Relaxed surfaces of AlMoO3 (P21/m)

Miller indices refer to the conventional cell with roughly a = 5.2 Å, b = 3.3 Å, c = 7.5 Å, beta = 105.2°. A slab's termination, or an adsorbate's site, needn't be the most stable one. Unless it was free, the lattice is the bulk crystal's, which may come from another functional.

A (102) slab with O2H added as an adsorbate (24 Al, 1 H, 24 Mo and 74 O atoms, net moment 1 μB), relaxed in r2SCAN+U with the first 36 atoms held:
123
Lattice="6.6104 0 0 0 27.5206 0 0 0 22.2154" pbc="T T F"
O 0.824 13.342 5.975
O 4.129 13.342 5.975
O 0.824 27.097 5.98
O 4.13 27.097 5.98
O 0.825 2.21 6.089
O 4.13 2.21 6.089
O 0.824 15.976 6.079
O 4.13 15.976 6.079
Mo 2.477 0.856 6.208
Mo 5.782 0.856 6.208
Mo 2.477 14.621 6.201
Mo 5.782 14.621 6.201
O 2.477 4.518 6.804
O 5.782 4.518 6.804
O 2.477 18.283 6.794
O 5.782 18.283 6.794
Al 0.825 3.745 6.878
Al 4.13 3.745 6.878
Al 0.824 17.511 6.868
Al 4.13 17.511 6.868
O 0.824 8.93 7.772
O 4.13 8.93 7.771
O 2.477 11.298 7.803
O 5.782 11.298 7.802
O 0.824 22.689 7.772
O 4.129 22.689 7.771
O 2.477 25.058 7.809
O 5.782 25.058 7.808
Mo 0.824 12.624 7.88
Mo 4.129 12.624 7.88
Mo 0.824 26.384 7.887
Mo 4.129 26.383 7.887
Al 2.477 9.587 7.952
Al 5.782 9.587 7.952
Al 2.477 23.347 7.952
Al 5.782 23.347 7.952
O 2.477 0.228 8.229
O 5.781 0.228 8.228
O 2.477 13.992 8.222
O 5.782 13.991 8.222
O 0.824 3.668 8.686
O 4.13 3.668 8.686
O 0.825 17.432 8.676
O 4.13 17.432 8.677
Mo 2.477 5.043 8.939
Mo 5.782 5.043 8.938
Mo 2.477 18.808 8.925
Mo 5.784 18.811 8.916
O 0.824 6.347 9.105
O 4.13 6.347 9.105
O 0.826 20.111 9.094
O 4.129 20.111 9.092
Al 0.824 8.008 9.599
Al 4.13 8.007 9.6
O 2.477 8.844 9.634
O 5.782 8.845 9.634
Al 0.822 21.757 9.63
Al 4.131 21.767 9.585
O 2.479 22.604 9.636
O 5.78 22.607 9.646
Al 2.476 0.24 10.121
Al 5.78 0.241 10.121
O 0.825 13.17 10.078
O 4.13 13.169 10.078
Al 2.478 14.005 10.117
Al 5.783 14.006 10.117
O 0.822 26.926 10.083
O 4.128 26.924 10.083
O 2.476 1.896 10.622
O 5.781 1.898 10.621
O 2.481 15.666 10.618
O 5.785 15.668 10.613
Mo 0.824 3.203 10.787
Mo 4.129 3.203 10.787
Mo 0.829 16.971 10.778
Mo 4.132 16.974 10.78
O 2.476 4.575 11.038
O 5.782 4.576 11.038
O 5.786 18.341 10.997
O 2.48 18.35 11.019
O 0.824 8.021 11.491
O 4.13 8.021 11.492
O 0.826 21.763 11.515
O 4.122 21.776 11.488
Mo 2.477 9.388 11.832
Mo 5.782 9.388 11.832
Al 0.825 12.425 11.761
Al 4.13 12.425 11.761
Mo 2.461 23.138 11.791
Mo 5.783 23.123 11.832
Al 0.82 26.174 11.758
Al 4.128 26.169 11.76
O 0.824 10.714 11.905
O 4.13 10.714 11.906
O 2.478 13.083 11.94
O 5.783 13.083 11.94
O 0.813 24.458 11.877
O 4.129 24.456 11.889
O 2.474 26.82 11.945
O 5.78 26.826 11.947
Al 2.476 4.502 12.848
Al 5.782 4.502 12.847
Al 2.476 18.329 12.827
Al 5.793 18.336 12.794
O 0.824 3.729 12.92
O 4.129 3.729 12.92
O 0.823 17.563 12.91
O 4.141 17.58 12.912
O 5.805 19.947 13.434
Mo 0.824 7.394 13.513
Mo 4.129 7.394 13.514
Mo 4.095 21.218 13.509
O 2.477 6.038 13.632
O 5.782 6.038 13.632
O 2.472 19.873 13.601
O 2.477 8.673 13.737
O 5.782 8.673 13.737
O 2.384 22.462 13.725
Mo 0.803 21.222 13.77
O 5.766 22.525 13.807
O 0.711 21.071 15.639
H 6.167 22.577 15.606
O 6.564 22.062 16.346

A (102) slab (24 Al, 24 Mo and 72 O atoms), relaxed in r2SCAN+U with the first 36 atoms held:
120
Lattice="6.6104 0 0 0 27.5206 0 0 0 22.2154" pbc="T T F"
O 0.824 13.342 5.975
O 4.129 13.342 5.975
O 0.824 27.097 5.98
O 4.13 27.097 5.98
O 0.825 2.21 6.089
O 4.13 2.21 6.089
O 0.824 15.976 6.079
O 4.13 15.976 6.079
Mo 2.477 0.856 6.208
Mo 5.782 0.856 6.208
Mo 2.477 14.621 6.201
Mo 5.782 14.621 6.201
O 2.477 4.518 6.804
O 5.782 4.518 6.804
O 2.477 18.283 6.794
O 5.782 18.283 6.794
Al 0.825 3.745 6.878
Al 4.13 3.745 6.878
Al 0.824 17.511 6.868
Al 4.13 17.511 6.868
O 0.824 8.93 7.772
O 4.13 8.93 7.771
O 2.477 11.298 7.803
O 5.782 11.298 7.802
O 0.824 22.689 7.772
O 4.129 22.689 7.771
O 2.477 25.058 7.809
O 5.782 25.058 7.808
Mo 0.824 12.624 7.88
Mo 4.129 12.624 7.88
Mo 0.824 26.384 7.887
Mo 4.129 26.383 7.887
Al 2.477 9.587 7.952
Al 5.782 9.587 7.952
Al 2.477 23.347 7.952
Al 5.782 23.347 7.952
O 2.477 0.228 8.229
O 5.782 0.228 8.229
O 2.477 13.99 8.222
O 5.782 13.99 8.222
O 0.824 3.669 8.686
O 4.13 3.669 8.686
O 0.824 17.432 8.676
O 4.129 17.432 8.676
Mo 2.477 5.043 8.938
Mo 5.782 5.043 8.938
Mo 2.477 18.806 8.93
Mo 5.782 18.805 8.93
O 0.824 6.347 9.105
O 4.13 6.347 9.105
O 0.824 20.109 9.098
O 4.129 20.108 9.099
Al 0.824 8.008 9.598
Al 4.13 8.007 9.598
O 2.477 8.844 9.635
O 5.782 8.844 9.635
Al 0.824 21.767 9.595
Al 4.13 21.767 9.596
O 2.477 22.604 9.635
O 5.782 22.604 9.635
Al 2.477 0.237 10.123
Al 5.782 0.238 10.123
O 0.824 13.165 10.078
O 4.129 13.165 10.078
Al 2.476 14.002 10.115
Al 5.782 14.002 10.115
O 0.824 26.921 10.084
O 4.13 26.921 10.084
O 2.477 1.897 10.619
O 5.782 1.897 10.619
O 2.475 15.663 10.61
O 5.781 15.663 10.61
Mo 0.824 3.201 10.785
Mo 4.129 3.201 10.785
Mo 0.823 16.967 10.777
Mo 4.128 16.967 10.777
O 2.477 4.575 11.038
O 5.782 4.575 11.038
O 2.476 18.341 11.03
O 5.78 18.341 11.03
O 0.824 8.02 11.491
O 4.129 8.019 11.491
O 0.825 21.778 11.487
O 4.129 21.779 11.488
Mo 2.477 9.385 11.832
Mo 5.782 9.385 11.832
Al 0.824 12.422 11.761
Al 4.129 12.422 11.761
Mo 2.476 23.142 11.834
Mo 5.782 23.142 11.833
Al 0.824 26.177 11.766
Al 4.13 26.177 11.766
O 0.824 10.711 11.909
O 4.129 10.711 11.909
O 2.477 13.079 11.941
O 5.782 13.079 11.941
O 0.824 24.466 11.914
O 4.13 24.466 11.914
O 2.477 26.833 11.947
O 5.782 26.833 11.947
Al 2.477 4.499 12.846
Al 5.782 4.499 12.846
Al 2.476 18.266 12.838
Al 5.78 18.265 12.838
O 0.824 3.727 12.921
O 4.13 3.727 12.921
O 0.823 17.494 12.912
O 4.128 17.493 12.911
Mo 0.824 7.389 13.511
Mo 4.129 7.389 13.512
Mo 0.822 21.154 13.509
Mo 4.127 21.155 13.511
O 2.477 6.035 13.633
O 5.782 6.035 13.633
O 2.478 19.8 13.628
O 5.78 19.801 13.625
O 2.477 8.669 13.738
O 5.782 8.669 13.738
O 2.473 22.433 13.742
O 5.781 22.435 13.741
